Relaxed point defects in Hf5BN4 (I4/m)

Each is one defect in a periodic cell, named by the atoms that it adds and removes. Nearby atoms may have rearranged, and its site needn't be the most stable one. Unless it was free, the lattice is the bulk crystal's, which may come from another functional.

O in place of one N atom (B8Hf40N31O), relaxed in r2SCAN:
80
Lattice="-7.2628 7.2628 0 7.2628 0 9.1281 14.5256 14.5256 18.2561" pbc="T T T"
N -1.428 4.375 2.272
Hf -5.086 7.975 2.291
Hf 1.464 2.913 4.565
N 0.735 5.075 4.558
N -2.189 6.531 4.564
Hf -2.919 8.721 4.566
N 4.369 1.441 6.847
Hf 3.629 3.629 6.844
Hf 0.715 5.091 6.833
N 2.898 5.824 6.847
B 0.004 7.264 6.849
Hf 2.177 7.976 6.839
Hf -0.708 9.444 6.849
N -1.429 11.637 6.858
N 6.534 2.212 9.129
B 3.631 3.637 9.129
Hf 5.758 4.327 9.129
Hf 2.914 5.819 9.129
N 5.087 6.52 9.129
N 2.192 8.003 9.13
Hf 4.349 8.717 9.129
Hf 1.492 10.109 9.129
B 3.626 10.901 9.129
O 0.752 12.324 9.13
N 8.702 2.905 11.4
Hf 5.09 6.554 11.411
B 7.27 7.257 11.405
N 4.372 8.701 11.412
Hf 6.555 9.445 11.422
Hf 3.634 10.893 11.41
N 5.828 11.632 11.41
N 2.893 13.083 11.4
Hf 2.178 15.238 11.409
Hf 7.981 5.095 11.478
Hf 10.189 5.813 13.697
Hf 7.258 7.277 13.694
N 9.459 8.001 13.692
N 6.528 9.457 13.696
Hf 8.727 10.175 13.693
B 3.633 10.897 13.692
Hf 5.809 11.602 13.69
N 7.997 12.338 13.701
N 5.073 13.793 13.694
Hf 4.344 15.984 13.692
Hf 7.981 12.358 15.908
Hf 12.353 6.554 15.975
N 11.635 8.701 15.975
N 8.702 10.167 15.986
Hf 10.896 10.893 15.976
N 10.156 13.083 15.986
B 7.27 14.52 15.982
Hf 9.441 15.238 15.978
Hf 6.555 16.707 15.964
N 5.828 18.895 15.976
Hf 14.505 7.335 18.258
N 13.795 9.449 18.258
Hf 13.084 11.589 18.257
Hf 10.254 13.088 18.257
N 12.336 13.786 18.257
Hf 14.515 14.52 18.257
N 9.452 15.253 18.257
Hf 11.608 15.986 18.257
Hf 8.726 17.45 18.257
N 8.001 19.598 18.258
N 15.967 10.163 20.538
Hf 12.351 13.818 20.549
B 14.529 14.527 20.538
N 11.632 15.966 20.539
Hf 13.817 16.707 20.538
Hf 10.891 18.155 20.542
N 10.161 20.35 20.539
Hf 15.241 12.354 20.553
B 18.159 10.897 22.822
Hf 17.452 13.076 22.818
Hf 14.521 14.54 22.821
N 16.722 15.264 22.823
N 13.79 16.72 22.819
Hf 13.072 18.865 22.825
Hf 19.614 13.818 25.093
N 15.967 17.425 25.105

Cu in place of one Hf atom (B8CuHf39N32), relaxed in r2SCAN:
80
Lattice="-7.2628 7.2628 0 7.2628 0 9.1281 14.5256 14.5256 18.2561" pbc="T T T"
N -1.429 4.364 2.279
Hf -5.096 8 2.258
Hf 1.456 2.926 4.597
N 0.739 5.069 4.569
N -2.197 6.525 4.566
Hf -2.923 8.72 4.564
N 4.37 1.433 6.85
B 0 7.271 6.847
N -1.431 11.627 6.847
Hf 3.646 3.623 6.852
Hf 0.724 5.102 6.857
N 2.892 5.84 6.851
Hf 2.161 8.019 6.876
Hf -0.674 9.46 6.881
N 6.459 2.171 9.124
B 3.638 3.627 9.127
Hf 5.854 4.313 9.126
Hf 2.937 5.785 9.126
N 5.067 6.534 9.127
Hf 0.016 7.313 9.126
N 2.208 7.919 9.128
Hf 4.325 8.718 9.126
N 0.689 12.42 9.124
Cu 1.911 10.071 9.33
Hf 7.977 5.073 11.357
Hf 5.086 6.55 11.403
B 7.258 7.262 11.41
N 4.362 8.705 11.412
Hf 6.546 9.446 11.404
Hf 3.613 10.897 11.415
N 5.823 11.642 11.408
N 2.884 13.079 11.409
Hf 2.166 15.233 11.401
N 8.68 2.892 11.498
Hf 10.178 5.809 13.689
Hf 7.265 7.271 13.695
N 9.455 8.005 13.69
N 6.524 9.46 13.693
Hf 8.715 10.189 13.651
B 3.637 10.9 13.693
Hf 5.819 11.607 13.699
N 8 12.333 13.682
N 5.066 13.789 13.689
Hf 4.335 15.983 13.694
N 8.681 10.157 15.864
Hf 12.345 6.551 15.98
N 11.619 8.706 15.974
Hf 10.844 10.887 15.977
Hf 7.977 12.328 16.024
N 10.144 13.079 15.974
B 7.256 14.525 15.972
Hf 9.427 15.23 15.98
Hf 6.543 16.71 15.976
N 5.823 18.904 15.975
Hf 14.508 7.299 18.254
N 13.777 9.473 18.254
B 10.95 10.921 18.255
Hf 13.064 11.612 18.252
Hf 10.132 13.051 18.255
N 12.323 13.792 18.255
N 9.445 15.261 18.254
Hf 11.585 15.97 18.252
Hf 8.723 17.447 18.253
N 8.001 19.604 18.254
N 15.962 10.162 20.523
Hf 15.245 12.361 20.524
Hf 12.345 13.823 20.524
B 14.527 14.534 20.534
N 11.635 15.959 20.532
Hf 13.843 16.718 20.499
Hf 10.908 18.149 20.53
N 10.155 20.363 20.533
Hf 17.439 13.069 22.825
Hf 14.525 14.533 22.815
N 16.719 15.267 22.819
N 13.787 16.722 22.816
B 10.899 18.162 22.82
Hf 13.079 18.869 22.816
Hf 19.609 13.82 25.114
N 15.96 17.425 25.105

Cu in place of one B atom (B7CuHf40N32), relaxed in r2SCAN:
80
Lattice="-7.2628 7.2628 0 7.2628 0 9.1281 14.5256 14.5256 18.2561" pbc="T T T"
N -1.431 4.391 2.283
Hf -4.963 8.02 2.283
Hf 1.457 2.915 4.552
B 3.635 3.633 4.569
N 0.737 5.075 4.569
N -2.186 6.531 4.569
Hf -2.914 8.722 4.57
N 4.375 1.439 6.85
Hf 3.634 3.633 6.847
Hf 0.722 5.08 6.844
N 2.894 5.827 6.849
B 0.003 7.264 6.823
Hf 2.188 7.983 6.844
Hf -0.715 9.45 6.844
N -1.434 11.636 6.844
Hf 0.003 7.265 9.037
N 6.527 2.203 9.111
B 3.635 3.633 9.126
Hf 5.808 4.347 9.124
Hf 2.917 5.811 9.142
N 5.076 6.531 9.125
Hf 7.265 7.265 9.134
N 2.204 8.003 9.111
Hf 4.349 8.722 9.125
Hf 1.457 10.178 9.142
N 0.737 12.338 9.125
N 8.708 2.911 11.411
Hf 7.999 5.096 11.411
Hf 5.097 6.532 11.411
B 7.266 7.265 11.411
N 4.392 8.699 11.411
Hf 6.534 9.434 11.411
Hf 3.635 10.896 11.411
N 5.825 11.619 11.411
N 2.877 13.093 11.411
Hf 2.172 15.26 11.411
Hf 10.183 5.807 13.697
Hf 7.265 7.265 13.689
N 9.456 7.998 13.697
N 6.532 9.454 13.697
Hf 8.723 10.182 13.697
B 10.898 10.896 13.697
Hf 5.812 11.613 13.681
N 8.005 12.327 13.712
N 5.065 13.789 13.711
Hf 4.352 15.982 13.681
Hf 7.266 14.528 13.785
Hf 12.344 6.545 15.978
N 11.638 8.702 15.972
N 8.703 10.156 15.977
Hf 10.897 10.896 15.975
Hf 7.985 12.343 15.978
N 10.157 13.09 15.973
B 7.266 14.527 16
Hf 9.45 15.246 15.978
Hf 6.548 16.712 15.978
N 5.829 18.899 15.978
N 12.328 13.789 18.239
N 8.005 19.59 18.239
N 13.795 9.454 18.253
B 10.897 10.896 18.254
Hf 13.075 11.613 18.269
Hf 10.183 13.07 18.253
N 9.456 15.261 18.253
Hf 11.615 15.982 18.269
Hf 8.723 17.444 18.253
N 15.963 10.139 20.539
Hf 15.284 12.231 20.539
Hf 12.232 13.772 20.539
Cu 14.529 14.528 20.54
N 11.62 15.968 20.539
Hf 13.773 16.824 20.539
Hf 10.897 18.158 20.539
N 10.175 20.349 20.539
Hf 17.442 13.073 22.809
N 16.73 15.266 22.84
N 13.79 16.729 22.84
Hf 13.071 18.873 22.826
Hf 19.607 13.808 25.1
N 15.966 17.419 25.101

Cu in place of one N atom (B8CuHf40N31), relaxed in r2SCAN:
80
Lattice="-7.2628 7.2628 0 7.2628 0 9.1281 14.5256 14.5256 18.2561" pbc="T T T"
N -1.467 4.36 2.317
Hf -5.083 7.985 2.292
Hf 1.465 2.899 4.576
N 0.739 5.071 4.613
N -2.193 6.529 4.566
Hf -2.912 8.723 4.561
N 4.369 1.438 6.837
Hf 3.632 3.622 6.839
N 2.896 5.828 6.846
B 0.008 7.262 6.846
Hf 2.18 7.985 6.838
N -1.467 11.622 6.813
Hf 0.716 5.092 6.852
Hf -0.705 9.457 6.856
N 6.511 2.164 9.129
Hf 5.73 4.306 9.129
Hf 2.914 5.811 9.129
N 5.032 6.546 9.129
N 2.207 7.969 9.129
Hf 4.342 8.73 9.129
Hf 1.476 10.039 9.129
Cu 0.757 12.37 9.129
N 8.718 2.863 11.447
Hf 5.099 6.543 11.396
B 7.263 7.264 11.422
N 4.368 8.697 11.417
Hf 6.547 9.44 11.423
Hf 3.62 10.907 11.403
N 5.829 11.635 11.412
N 2.938 13.105 11.45
Hf 2.173 15.223 11.401
Hf 7.984 5.061 11.559
N 8.002 12.334 13.646
Hf 10.193 5.812 13.699
Hf 7.253 7.278 13.69
N 9.467 8 13.689
N 6.523 9.459 13.694
Hf 8.727 10.162 13.682
B 3.63 10.893 13.689
B 10.893 10.893 13.698
Hf 5.803 11.6 13.688
N 5.069 13.791 13.693
Hf 7.253 14.541 13.696
Hf 4.35 15.986 13.697
Hf 7.984 12.324 15.827
N 8.718 10.126 15.939
N 10.2 13.105 15.937
Hf 12.362 6.543 15.99
N 11.631 8.697 15.97
Hf 10.883 10.907 15.983
B 7.263 14.527 15.964
Hf 9.436 15.223 15.986
Hf 6.547 16.703 15.963
N 5.829 18.898 15.974
Hf 14.472 7.411 18.257
N 13.789 9.491 18.257
B 10.902 10.9 18.257
Hf 13.072 11.604 18.257
Hf 10.307 13.145 18.257
N 12.375 13.802 18.257
Hf 14.518 14.528 18.257
N 9.475 15.311 18.257
Hf 11.625 15.987 18.257
Hf 8.728 17.434 18.257
B 10.879 18.161 18.257
N 8.001 19.595 18.257
N 15.964 10.161 20.538
Hf 15.241 12.355 20.534
B 14.534 14.525 20.541
N 11.632 15.964 20.55
Hf 13.821 16.72 20.53
Hf 10.895 18.147 20.548
N 10.159 20.353 20.54
Hf 12.356 13.825 20.552
Hf 17.455 13.075 22.815
N 16.73 15.263 22.825
N 13.786 16.722 22.82
Hf 13.066 18.863 22.827
Hf 19.619 13.825 25.09
N 15.964 17.424 25.104

Si in place of one Hf atom (B8Hf39N32Si), relaxed in r2SCAN:
80
Lattice="-7.2628 7.2628 0 7.2628 0 9.1281 14.5256 14.5256 18.2561" pbc="T T T"
N -1.432 4.369 2.286
Hf -5.063 7.993 2.299
Hf 1.457 2.927 4.568
N 0.732 5.089 4.606
N -2.174 6.532 4.601
Hf -0.002 7.256 4.626
Hf -2.917 8.712 4.569
B -3.628 10.89 4.567
Hf 2.2 7.993 6.831
Hf -0.717 9.463 6.829
N -1.432 11.632 6.844
N 4.381 1.425 6.856
Hf 3.645 3.618 6.851
Hf 0.73 5.059 6.909
N 2.886 5.826 6.858
B 0.009 7.271 7.107
N 6.603 2.134 9.129
Hf 5.808 4.373 9.129
Hf 2.912 5.765 9.129
N 5.062 6.528 9.129
Hf 7.254 7.249 9.129
Si 0.231 7.713 9.129
N 2.101 8.037 9.129
Hf 4.37 8.73 9.129
Hf 1.485 10.268 9.129
N 0.71 12.347 9.129
N 8.701 2.9 11.412
Hf 7.977 5.092 11.44
Hf 5.087 6.535 11.418
B 7.258 7.261 11.44
N 4.369 8.696 11.406
Hf 6.534 9.429 11.425
Hf 3.634 10.902 11.411
N 5.835 11.643 11.398
N 2.888 13.092 11.419
Hf 2.171 15.238 11.44
Hf 10.189 5.802 13.705
N 9.438 7.986 13.718
N 6.538 9.438 13.713
Hf 8.72 10.19 13.69
Hf 5.81 11.609 13.678
N 7.995 12.352 13.653
N 5.089 13.795 13.657
Hf 4.346 15.974 13.69
B 3.635 18.153 13.691
Hf 7.977 12.354 15.947
B 7.258 14.523 15.946
Hf 9.434 15.238 15.946
Hf 12.349 6.535 15.969
N 11.632 8.696 15.98
N 8.701 10.162 15.974
Hf 10.897 10.902 15.976
N 10.151 13.092 15.967
Hf 6.534 16.692 15.962
N 5.835 18.906 15.988
N 13.786 9.45 18.257
B 10.913 10.899 18.257
Hf 13.08 11.643 18.257
Hf 10.127 13.067 18.257
N 12.21 13.757 18.257
N 9.456 15.235 18.257
Hf 11.601 15.948 18.257
Hf 8.733 17.377 18.257
B 10.91 18.133 18.257
N 8.049 19.46 18.257
B 14.535 14.534 20.279
N 15.962 10.145 20.538
Hf 15.255 12.322 20.478
Hf 12.327 13.801 20.482
N 11.644 15.95 20.53
Hf 10.908 18.144 20.536
N 10.149 20.351 20.528
Hf 13.809 16.726 20.557
Hf 17.452 13.065 22.809
Hf 14.524 14.519 22.761
N 16.701 15.249 22.797
N 13.801 16.701 22.802
Hf 13.073 18.871 22.836
N 15.962 17.408 25.105
Hf 19.59 13.801 25.161

Si in place of one B atom (B7Hf40N32Si), relaxed in r2SCAN:
80
Lattice="-7.2628 7.2628 0 7.2628 0 9.1281 14.5256 14.5256 18.2561" pbc="T T T"
N -1.448 4.402 2.282
Hf -4.953 8.017 2.282
Hf 1.456 2.921 4.562
B 3.631 3.631 4.566
N 0.734 5.072 4.566
N -2.191 6.529 4.566
Hf -2.913 8.721 4.575
N 4.369 1.439 6.847
Hf 3.631 3.631 6.846
Hf 0.716 5.081 6.84
N 2.894 5.824 6.847
B 0 7.263 6.808
Hf 2.181 7.979 6.84
Hf -0.716 9.444 6.84
N -1.439 11.632 6.845
Hf 0 7.263 9.014
N 6.523 2.206 9.107
B 3.631 3.631 9.126
Hf 5.805 4.349 9.117
Hf 2.921 5.806 9.13
N 5.072 6.529 9.126
Hf 7.263 7.263 9.139
N 2.206 8.003 9.107
Hf 4.349 8.721 9.117
Hf 1.456 10.184 9.13
N 0.734 12.335 9.126
N 8.704 2.909 11.41
Hf 7.991 5.099 11.41
Hf 5.099 6.535 11.41
B 7.263 7.263 11.41
N 4.402 8.711 11.41
Hf 6.535 9.427 11.41
Hf 3.631 10.894 11.41
N 5.821 11.617 11.41
N 2.861 13.077 11.41
Hf 2.164 15.254 11.41
Hf 10.176 5.805 13.703
Hf 7.263 7.263 13.681
N 9.454 7.997 13.694
N 6.529 9.454 13.694
Hf 8.721 10.176 13.703
B 10.894 10.894 13.694
Hf 5.806 11.605 13.69
N 8.003 12.319 13.713
N 5.057 13.786 13.713
Hf 4.342 15.982 13.69
Hf 7.263 14.526 13.807
Hf 12.344 6.547 15.98
N 11.632 8.702 15.973
N 8.702 10.156 15.975
Hf 10.894 10.894 15.974
Hf 7.979 12.344 15.98
N 10.156 13.087 15.973
B 7.263 14.526 16.012
Hf 9.444 15.242 15.98
Hf 6.547 16.707 15.98
N 5.824 18.895 15.975
Hf 10.176 13.068 18.245
N 12.319 13.786 18.235
Hf 8.721 17.439 18.245
N 8.003 19.582 18.235
N 13.792 9.454 18.254
B 10.894 10.894 18.254
Hf 13.069 11.605 18.258
N 9.454 15.26 18.254
Hf 11.605 15.982 18.258
N 15.974 10.124 20.538
Hf 15.28 12.216 20.538
Hf 12.216 13.771 20.538
Si 14.526 14.526 20.538
N 11.617 15.967 20.538
Hf 13.771 16.835 20.538
Hf 10.894 18.157 20.538
N 10.172 20.347 20.538
Hf 17.447 13.069 22.818
N 16.732 15.266 22.841
N 13.786 16.732 22.841
Hf 13.068 18.875 22.832
Hf 19.607 13.81 25.096
N 15.965 17.419 25.101

Si in place of one N atom (B8Hf40N31Si), relaxed in r2SCAN:
80
Lattice="-7.2628 7.2628 0 7.2628 0 9.1281 14.5256 14.5256 18.2561" pbc="T T T"
N -1.476 4.357 2.318
Hf -5.082 7.968 2.296
Hf 1.46 2.905 4.58
B 3.628 3.627 4.561
N 0.739 5.067 4.625
N -2.195 6.527 4.563
Hf -0.008 7.273 4.569
Hf -2.919 8.72 4.562
N 4.369 1.439 6.841
Hf 3.629 3.63 6.839
N 2.898 5.822 6.845
B 0.006 7.263 6.844
Hf 2.18 7.968 6.832
Hf -0.708 9.44 6.846
N -1.476 11.62 6.81
Hf 0.711 5.085 6.858
N 6.504 2.156 9.128
Hf 5.722 4.301 9.128
Hf 2.913 5.802 9.128
N 5.027 6.55 9.128
N 2.215 7.96 9.128
Hf 4.338 8.725 9.128
Hf 1.469 10.047 9.128
Si 0.744 12.36 9.128
Hf 5.088 6.549 11.404
B 7.258 7.277 11.43
N 4.365 8.7 11.413
Hf 6.544 9.447 11.422
Hf 3.624 10.902 11.411
N 5.823 11.634 11.412
N 2.931 13.104 11.447
Hf 2.18 15.234 11.411
N 8.716 2.854 11.451
Hf 7.967 5.069 11.553
N 8.001 12.33 13.631
Hf 10.193 5.809 13.698
N 9.459 7.998 13.691
N 6.523 9.456 13.693
Hf 8.723 10.168 13.676
B 10.891 10.89 13.695
Hf 5.797 11.601 13.683
N 5.068 13.79 13.693
Hf 4.344 15.983 13.694
Hf 7.967 12.332 15.831
N 8.716 10.117 15.934
N 10.194 13.104 15.937
Hf 12.351 6.549 15.98
N 11.628 8.7 15.971
Hf 10.887 10.902 15.973
B 7.258 14.54 15.954
Hf 9.443 15.234 15.973
Hf 6.544 16.71 15.962
N 5.823 18.897 15.972
Hf 14.487 7.402 18.256
N 13.773 9.497 18.256
B 10.904 10.891 18.256
Hf 13.072 11.609 18.256
Hf 10.312 13.135 18.256
N 12.387 13.806 18.256
Hf 14.523 14.515 18.256
N 9.469 15.306 18.256
Hf 11.612 15.984 18.256
Hf 8.709 17.445 18.256
B 10.861 18.148 18.256
N 7.997 19.594 18.256
N 15.961 10.159 20.537
Hf 15.237 12.348 20.526
B 14.531 14.525 20.54
N 11.632 15.964 20.543
Hf 13.818 16.703 20.538
Hf 10.891 18.155 20.545
N 10.161 20.348 20.539
Hf 12.359 13.819 20.55
Hf 17.456 13.072 22.814
Hf 14.517 14.536 22.816
N 16.722 15.261 22.821
N 13.786 16.719 22.82
Hf 13.06 18.864 22.829
Hf 19.622 13.819 25.09
N 15.961 17.421 25.103

Sc in place of one Hf atom (B8Hf39N32Sc), relaxed in r2SCAN:
80
Lattice="-7.2628 7.2628 0 7.2628 0 9.1281 14.5256 14.5256 18.2561" pbc="T T T"
N -1.437 4.367 2.283
Hf -5.088 7.983 2.272
Hf 1.455 2.922 4.571
N 0.737 5.069 4.565
N -2.193 6.527 4.565
Hf -2.921 8.717 4.564
N 4.369 1.438 6.847
Hf 3.635 3.629 6.847
Hf 0.714 5.089 6.848
N 2.895 5.827 6.848
B 0.001 7.264 6.846
N -1.437 11.63 6.845
Hf 2.175 7.983 6.856
Hf -0.702 9.443 6.85
N 6.523 2.191 9.128
B 3.636 3.628 9.128
Hf 5.818 4.338 9.128
Hf 2.924 5.801 9.128
N 5.07 6.526 9.128
Hf 0.006 7.27 9.128
N 2.201 7.984 9.128
Hf 4.335 8.718 9.128
Sc 1.427 10.169 9.128
N 0.732 12.345 9.128
N 8.698 2.893 11.428
Hf 7.977 5.081 11.398
Hf 5.086 6.551 11.408
B 7.262 7.262 11.409
N 4.367 8.702 11.411
Hf 6.551 9.441 11.41
Hf 3.623 10.892 11.407
N 5.824 11.632 11.408
N 2.894 13.086 11.411
Hf 2.175 15.235 11.407
Hf 10.182 5.807 13.692
Hf 7.265 7.264 13.692
N 9.456 8.001 13.692
N 6.527 9.455 13.692
Hf 8.717 10.185 13.685
B 3.633 10.895 13.692
Hf 5.81 11.606 13.692
N 8 12.332 13.691
N 5.07 13.789 13.692
Hf 4.341 15.98 13.692
Hf 12.349 6.551 15.976
N 11.63 8.702 15.973
N 8.698 10.156 15.956
Hf 10.886 10.892 15.977
Hf 7.977 12.344 15.987
N 10.157 13.086 15.974
B 7.262 14.524 15.975
Hf 9.438 15.235 15.977
Hf 6.551 16.704 15.974
N 5.824 18.895 15.976
Hf 14.522 7.271 18.256
N 13.785 9.461 18.256
B 10.897 10.895 18.256
Hf 13.074 11.608 18.256
Hf 10.175 13.065 18.256
N 12.332 13.786 18.256
N 9.452 15.262 18.256
Hf 11.605 15.978 18.256
Hf 8.721 17.446 18.256
N 8.001 19.596 18.256
N 15.965 10.158 20.534
Hf 15.24 12.351 20.536
Hf 12.349 13.815 20.536
B 14.527 14.527 20.538
N 11.632 15.963 20.537
Hf 13.823 16.706 20.534
Hf 10.898 18.154 20.537
N 10.158 20.352 20.537
Hf 17.445 13.07 22.82
Hf 14.528 14.527 22.82
N 16.719 15.264 22.821
N 13.79 16.718 22.82
B 10.895 18.158 22.821
Hf 13.073 18.869 22.82
Hf 19.612 13.815 25.104
N 15.965 17.42 25.106

Sc in place of one B atom (B7Hf40N32Sc), relaxed in r2SCAN:
80
Lattice="-7.2628 7.2628 0 7.2628 0 9.1281 14.5256 14.5256 18.2561" pbc="T T T"
Hf -0.003 0.007 0.004
Hf -4.697 7.924 2.146
N -1.463 4.473 2.264
Hf 1.46 2.919 4.548
B 3.62 3.607 4.554
N 0.731 5.058 4.567
N -2.193 6.522 4.571
Hf 0.011 7.247 4.573
Hf -2.907 8.715 4.563
N 4.359 1.419 6.835
Hf 3.611 3.621 6.835
Hf 0.712 5.075 6.848
N 2.884 5.815 6.837
N -1.452 11.605 6.841
B -0.002 7.253 6.856
Hf 2.182 7.977 6.852
Hf -0.725 9.425 6.852
N 6.484 2.221 9.059
Hf 5.789 4.362 9.082
Hf 2.913 5.796 9.105
N 5.083 6.526 9.123
N 2.251 7.987 9.064
Hf 4.394 8.735 9.087
N 0.744 12.319 9.145
Hf 0.022 14.52 9.143
Hf 1.456 10.142 9.182
N 8.654 2.817 11.412
Hf 7.996 5.086 11.406
Hf 5.144 6.512 11.406
B 7.289 7.264 11.422
N 4.491 8.729 11.389
Hf 6.558 9.439 11.406
Hf 3.668 10.919 11.405
N 5.833 11.637 11.412
N 2.913 13.095 11.41
Hf 2.191 15.232 11.408
Hf 10.188 5.797 13.691
N 9.459 7.989 13.692
N 6.534 9.434 13.696
Hf 8.711 10.177 13.688
B 10.888 10.891 13.689
Hf 5.793 11.565 13.697
N 7.999 12.269 13.738
N 5.026 13.749 13.736
Hf 4.365 15.979 13.674
Hf 7.154 14.294 13.93
Hf 12.325 6.521 16.007
N 11.637 8.69 15.954
N 8.703 10.137 15.986
Hf 10.894 10.89 15.967
Hf 7.988 12.299 16.019
N 10.153 13.075 15.971
B 7.25 14.488 16.048
Hf 9.436 15.22 15.961
Hf 6.547 16.696 15.961
N 5.83 18.885 15.971
N 13.808 9.455 18.239
B 10.899 10.887 18.249
N 9.447 15.251 18.243
Hf 11.567 15.969 18.22
Hf 8.704 17.45 18.247
Hf 13.078 11.623 18.25
Hf 10.193 13.057 18.264
N 12.333 13.794 18.251
N 7.997 19.604 18.251
Hf 13.48 16.968 20.385
N 15.955 10.181 20.539
Hf 15.225 12.354 20.54
Hf 12.344 13.807 20.538
N 11.543 15.968 20.513
Hf 10.82 18.195 20.526
N 10.204 20.316 20.518
Sc 14.882 15.291 21.036
Hf 17.427 13.079 22.813
N 16.663 15.239 22.757
N 13.796 16.668 22.758
Hf 13.063 18.876 22.826
Hf 19.611 13.789 25.099
N 15.952 17.401 25.086
B 18.138 18.152 27.365

Sc in place of one N atom (B8Hf40N31Sc), relaxed in r2SCAN:
80
Lattice="-7.2628 7.2628 0 7.2628 0 9.1281 14.5256 14.5256 18.2561" pbc="T T T"
N -1.519 4.328 2.334
Hf -5.105 7.995 2.286
Hf -2.927 8.721 4.544
Hf 1.467 2.86 4.602
B 3.618 3.623 4.552
N -2.208 6.527 4.552
N 0.731 5.044 4.684
N 4.385 1.442 6.817
Hf 3.658 3.608 6.84
Hf 0.733 5.083 6.848
N 2.891 5.818 6.841
B 0.03 7.266 6.833
Hf 2.175 7.993 6.83
Hf -0.697 9.456 6.83
N -1.457 11.624 6.812
N 6.536 2.176 9.128
B 3.643 3.631 9.125
Hf 5.832 4.341 9.132
Hf 2.924 5.791 9.119
N 4.972 6.563 9.113
Hf 0.028 7.272 9.127
Hf 6.936 7.512 9.1
N 2.187 7.991 9.13
Hf 4.26 8.752 9.137
Hf 1.416 10.123 9.127
Sc 1.258 12.996 9.543
Hf 5.061 6.531 11.41
B 7.266 7.199 11.361
N 4.332 8.698 11.414
Hf 6.52 9.433 11.429
Hf 3.557 10.95 11.385
N 5.832 11.627 11.407
N 2.846 13.084 11.355
Hf 2.173 15.222 11.386
N 8.692 2.832 11.48
Hf 7.811 4.92 11.716
Hf 10.169 5.799 13.703
Hf 7.25 7.278 13.669
N 9.451 7.982 13.674
N 6.517 9.449 13.683
Hf 8.715 10.159 13.671
B 10.876 10.874 13.683
Hf 5.792 11.589 13.668
N 7.992 12.316 13.67
N 5.056 13.778 13.681
Hf 7.248 14.508 13.708
Hf 4.33 15.967 13.686
N 8.714 10.136 15.935
Hf 7.966 12.3 15.894
N 10.244 13.09 15.869
Hf 6.529 16.695 15.943
Hf 12.318 6.535 15.952
N 11.609 8.696 15.956
Hf 10.883 10.879 15.954
B 7.251 14.503 15.984
Hf 9.418 15.197 16.03
N 5.849 18.885 15.968
Hf 10.635 13.152 18.048
N 13.759 9.536 18.247
B 10.891 10.918 18.238
Hf 13.107 11.576 18.248
N 12.528 13.843 18.238
Hf 11.672 16.011 18.246
N 9.469 15.216 18.263
Hf 8.747 17.428 18.256
N 8.013 19.586 18.266
N 15.946 10.142 20.527
Hf 15.252 12.336 20.535
B 14.534 14.507 20.547
N 11.626 15.94 20.537
Hf 10.904 18.135 20.536
N 10.148 20.344 20.532
Hf 12.367 13.81 20.552
Hf 13.795 16.68 20.56
Hf 17.442 13.064 22.823
N 16.72 15.244 22.839
N 13.768 16.69 22.835
Hf 13.037 18.836 22.866
Hf 19.66 13.849 25.037
N 15.96 17.398 25.118

Ta in place of one Hf atom (B8Hf39N32Ta), relaxed in r2SCAN:
80
Lattice="-7.2628 7.2628 0 7.2628 0 9.1281 14.5256 14.5256 18.2561" pbc="T T T"
N -1.435 4.366 2.286
Hf -5.087 7.972 2.267
Hf 1.458 2.921 4.563
N 0.74 5.069 4.57
N -2.192 6.528 4.57
Hf 0.003 7.265 4.584
Hf -2.916 8.719 4.567
N 4.375 1.44 6.849
Hf 3.634 3.633 6.848
N 2.895 5.827 6.849
N -1.435 11.629 6.844
Hf 0.711 5.092 6.863
B 0.003 7.265 6.877
Hf 2.176 7.972 6.863
Hf -0.705 9.437 6.863
N 6.534 2.179 9.129
B 3.635 3.633 9.129
Hf 5.812 4.344 9.129
Hf 2.915 5.811 9.129
N 5.075 6.52 9.129
Ta 0.003 7.265 9.129
N 2.18 7.997 9.129
Hf 4.345 8.718 9.129
Hf 1.457 10.176 9.129
N 0.748 12.337 9.129
N 8.704 2.893 11.409
Hf 7.977 5.092 11.41
Hf 5.093 6.554 11.41
B 7.266 7.265 11.418
N 4.367 8.703 11.414
Hf 6.555 9.437 11.41
Hf 3.635 10.896 11.41
N 5.828 11.636 11.409
N 2.902 13.089 11.414
Hf 2.176 15.238 11.41
Hf 10.185 5.81 13.695
N 9.461 8.002 13.698
N 6.529 9.46 13.698
Hf 8.721 10.184 13.695
B 3.634 10.896 13.693
Hf 5.811 11.608 13.691
N 8.003 12.332 13.688
N 5.071 13.79 13.688
Hf 4.347 15.982 13.691
Hf 12.356 6.554 15.977
N 11.63 8.703 15.972
N 8.704 10.156 15.977
Hf 10.897 10.896 15.976
Hf 7.977 12.355 15.977
N 10.165 13.089 15.972
B 7.266 14.527 15.968
Hf 9.438 15.238 15.977
Hf 6.555 16.7 15.977
N 5.828 18.899 15.977
N 13.784 9.455 18.257
B 10.897 10.896 18.257
Hf 13.075 11.616 18.257
Hf 10.187 13.074 18.257
N 12.352 13.795 18.257
Hf 7.266 14.528 18.257
N 9.457 15.272 18.257
Hf 11.617 15.981 18.257
Hf 8.72 17.448 18.257
N 7.998 19.613 18.257
N 15.967 10.163 20.542
Hf 15.237 12.355 20.523
Hf 12.356 13.819 20.523
B 14.529 14.527 20.509
N 11.637 15.965 20.537
Hf 13.821 16.7 20.523
Hf 10.897 18.159 20.538
N 10.157 20.352 20.537
Hf 17.448 13.073 22.82
Hf 14.529 14.527 22.803
N 16.724 15.264 22.816
N 13.792 16.723 22.816
B 10.897 18.159 22.821
Hf 13.074 18.871 22.823
Hf 19.619 13.819 25.12
N 15.967 17.426 25.1
